Relaxed structures from a DFT study of a free-standing 1.36 nm thick (110) film of MoSi2 (I4/mmm); 6 atomic layers

They can include metastable forms, forms that only their symmetry keeps from distorting, and reference structures, such as a clean host or a free molecule. Many lattices were held, and may come from another functional.

A film (6 Mo and 12 Si atoms), relaxed in PBEsol:
18
Lattice="4.5187 0 0 2.2478 3.9199 0 0 0 26.3" pbc="T T F"
Si 1.1 0.637 7.52
Si 5.667 3.283 7.52
Mo 3.383 1.96 7.602
Si 2.271 1.316 9.749
Si 4.496 2.604 9.749
Mo 0 0 9.791
Si 1.121 0.65 12.022
Mo 3.383 1.96 12.027
Si 5.645 3.27 12.022
Mo 0 0 14.273
Si 2.262 1.31 14.278
Si 4.505 2.61 14.278
Mo 3.383 1.96 16.509
Si 1.112 0.644 16.551
Si 5.654 3.275 16.551
Mo 0 0 18.698
Si 2.283 1.323 18.78
Si 4.483 2.597 18.78

A film (6 Mo and 12 Si atoms), relaxed in r2SCAN:
18
Lattice="4.5187 0 0 2.2478 3.9199 0 0 0 26.3" pbc="T T F"
Si 1.1 0.637 7.502
Si 5.666 3.283 7.502
Mo 3.383 1.96 7.577
Si 2.273 1.317 9.733
Si 4.494 2.603 9.733
Mo 0 0 9.773
Si 1.12 0.649 12.019
Mo 3.383 1.96 12.022
Si 5.646 3.271 12.019
Mo 0 0 14.278
Si 2.263 1.311 14.281
Si 4.503 2.609 14.281
Mo 3.383 1.96 16.527
Si 1.111 0.643 16.567
Si 5.656 3.276 16.567
Mo 0 0 18.723
Si 2.283 1.323 18.798
Si 4.484 2.597 18.798
